Relaxed surfaces of GeZn5S12K12 (P1)

Miller indices refer to the conventional cell with roughly a = 7.9 Å, b = 9.3 Å, c = 11.9 Å, alpha = 109.2°, beta = 89.5°, gamma = 87.3°. A slab's termination, or an adsorbate's site, needn't be the most stable one. Unless it was free, the lattice is the bulk crystal's, which may come from another functional.

A (10-1) slab (2 Ge, 24 K, 24 S and 10 Zn atoms), relaxed in r2SCAN with the first 24 atoms held:
60
Lattice="9.129 0 0 -3.7656 13.714 0 0 0 25.8862" pbc="T T F"
S 6.216 1.503 10.98
S 5.696 5.423 11.04
S 1.532 10.032 11.026
S -2.472 10.503 11.005
S 1.74 6.021 11.055
S 1.136 0.586 11.424
K -1.085 7.639 11.455
K 0.186 12.908 11.65
K 3.263 3.014 11.655
K -0.597 3.902 11.663
K 4.319 8.33 11.694
K 3.895 12.189 11.667
K 1.969 5.974 14.218
K -2.399 10.789 14.192
K 6.291 1.462 14.3
K 5.74 5.37 14.269
K 1.34 9.869 14.265
K 0.923 0.723 14.436
S -1.218 7.915 14.481
S 0.06 12.852 14.831
S 3.474 3.121 14.899
S 4.092 8.177 14.939
S 3.948 12.207 14.88
S -0.485 3.735 14.959
K 6.293 6.223 7.831
K 5.504 0.937 7.861
K 1.617 1.422 7.869
K 1.054 5.437 7.902
K 2.122 10.616 7.941
S 7.62 3.461 8.034
K 6.039 10.016 7.961
S -0.314 8.352 8.418
S 3.759 3.665 8.542
S 3.625 7.739 8.493
S -0.617 12.351 8.499
S 4.526 12.912 8.591
Zn 5.906 3.559 9.592
Ge 8.308 1.339 9.777
Zn 3.706 5.704 9.761
Zn 1.648 8.027 9.759
Zn -0.463 10.311 9.761
Zn -2.54 12.569 9.88
Zn 6.201 8.057 16.016
Zn 3.645 1.1 16.152
Ge -0.506 5.859 16.154
Zn 4.042 10.205 16.153
Zn 1.981 12.514 16.152
Zn 1.59 3.394 16.321
S 6.526 5.975 17.333
S 5.653 0.821 17.43
S 1.64 1.273 17.435
S 6.065 9.962 17.415
S 2.067 10.513 17.455
S 1.522 5.102 17.894
K -0.315 8.39 17.947
K -0.646 12.22 17.949
K 3.634 7.572 18.016
K 4.576 12.787 17.995
K 8.106 3.045 18.084
K 4.249 3.604 18.077

A (010) slab (2 Ge, 24 K, 24 S and 10 Zn atoms), relaxed in r2SCAN with the first 24 atoms held:
60
Lattice="7.8401 0 0 0.1353 11.9537 0 0 0 31.2718" pbc="T T F"
Zn 5.218 9.42 12.09
S 7.405 8.488 12.202
S 1.677 0.917 13.224
Zn 3.975 11.924 13.418
K 5.237 6.556 13.704
S 4.07 9.658 14.14
K 7.429 3.312 14.201
K 7.096 11.119 14.224
S 2.542 4.748 14.41
K 1.429 7.959 14.827
S 4.817 1.554 14.918
Zn 2.584 2.314 14.926
S 7.183 5.943 16.346
K 2.815 11.352 16.545
Ge 1.556 4.924 16.615
S 1.317 2.19 16.845
K 4.578 4.037 17.044
K 5.088 8.492 17.011
S 7.88 9.869 17.137
K 6.53 0.855 17.597
S 2.555 7.084 17.871
Zn 0.302 7.635 17.866
S 4.628 10.928 19.236
Zn 6.833 10.044 19.267
Ge 0.96 1.89 7.534
S 6.648 2.701 8.034
K 2.131 8.64 8.072
K 4.647 5.14 8.526
K 3.984 1.05 8.607
S 7.574 6.732 8.637
S 1.226 11.666 8.555
Zn 7.732 4.456 9.187
K 6.577 9.819 9.187
S 2.013 3.424 9.31
S 4.226 7.895 10.497
Zn 6.425 6.919 10.669
K 7.639 1.567 10.807
S 6.512 4.663 11.356
K 1.65 6.041 11.433
K 2.122 10.331 11.363
S 5.156 11.689 11.373
K 3.892 2.864 11.926
K 0.143 4.653 19.446
K 2.374 1.442 19.852
S 5.353 2.857 19.915
S 6.955 7.75 19.907
K 2.065 9.214 20.082
K 4.348 5.945 20.191
Zn 5.456 0.609 20.681
S 7.786 11.574 20.873
S 2.051 4.195 21.972
Zn 4.169 3.119 22.125
K 5.425 9.66 22.178
S 4.313 0.853 22.702
K 7.261 2.427 22.753
K 7.91 6.528 22.768
S 2.819 8.016 22.95
Zn 3.365 5.867 23.069
S 5.334 4.816 23.267
K 2.024 10.981 23.345

A (02-1) slab (3 Ge, 36 K, 36 S and 15 Zn atoms), relaxed in r2SCAN with the first 30 atoms held:
90
Lattice="7.8401 0 0 -0.1268 22.472 0 0 0 27.9324" pbc="T T F"
K 1.714 5.536 12.336
K 4.428 13.123 12.45
S 4.293 18.557 12.426
K 6.905 20.456 12.433
S 7.008 3.532 12.558
S 1.895 11.493 12.707
Zn 2.06 19.257 12.723
Zn 4.821 4.436 12.81
Zn 7.482 12.004 12.913
S 4.738 6.816 12.999
S 7.221 14.348 13.091
K 2.155 15.945 13.108
K 4.84 1.173 13.21
K 7.308 8.665 13.191
S 2.018 21.704 13.174
S 0.793 18.411 14.45
K 6.006 16.89 14.636
K 3.57 9.557 14.686
K 1.032 2.042 14.784
S 3.673 3.874 14.796
S 6.294 11.326 14.851
Zn 3.577 6.245 14.992
Zn 6.174 13.697 15.127
S 1.414 7.194 15.174
K 4.054 20.043 15.338
Ge 1.032 21.026 15.279
K 6.698 5.193 15.431
S 3.968 14.527 15.434
S 6.658 22.071 15.419
K 1.404 12.646 15.596
K 6.803 9.265 7.863
K 1.518 16.809 7.909
K 4.213 1.738 8.032
S 4.211 7.588 7.964
S 1.632 0.048 8.132
S 6.83 14.994 8.124
K 2.053 4.999 8.312
S 7.022 3.29 8.511
Zn 5.061 16.193 8.525
S 4.485 18.354 8.46
Zn 7.67 1.166 8.584
Zn 2.28 8.383 8.557
K 7.2 20.255 8.551
K 4.712 12.777 8.691
S 1.997 10.713 8.917
S 0.586 7.307 9.547
K 5.826 5.821 9.877
K 3.338 20.899 10.02
K 0.802 13.436 10.106
S 3.441 15.33 10.098
S 6.134 0.281 10.243
Zn 3.358 17.698 10.423
Zn 6.034 2.673 10.557
S 1.169 18.615 10.619
S 3.811 3.475 10.863
K 4.163 9.104 10.922
Ge 0.974 9.983 10.881
S 6.609 11.067 10.863
K 6.596 16.689 11.114
K 1.337 1.559 11.175
K 1.731 16.534 16.71
K 4.636 1.703 16.789
K 7.17 9.037 16.906
S 4.546 7.101 17.005
S 7.16 14.538 17.13
Zn 2.352 7.961 17.234
S 2.172 0.016 17.316
Zn 4.952 15.409 17.391
Zn 7.757 0.556 17.494
S 2.321 10.305 17.694
S 4.885 17.806 17.69
S 7.516 2.916 17.757
K 2.454 4.698 17.826
K 5.034 12.169 17.855
K 7.497 19.749 17.927
S 1.059 7.31 19.078
K 6.319 5.423 19.239
K 1.19 12.87 19.329
Zn 3.31 16.935 19.291
K 3.641 20.443 19.255
Zn 5.975 2.008 19.438
S 3.906 14.773 19.4
S 6.461 22.327 19.402
S 6.916 10.417 19.663
S 1.527 18.109 19.698
K 4.284 8.745 19.826
S 4.259 3.237 19.935
Ge 1.149 9.55 19.875
K 6.823 16.321 19.884
K 1.683 1.532 20.065
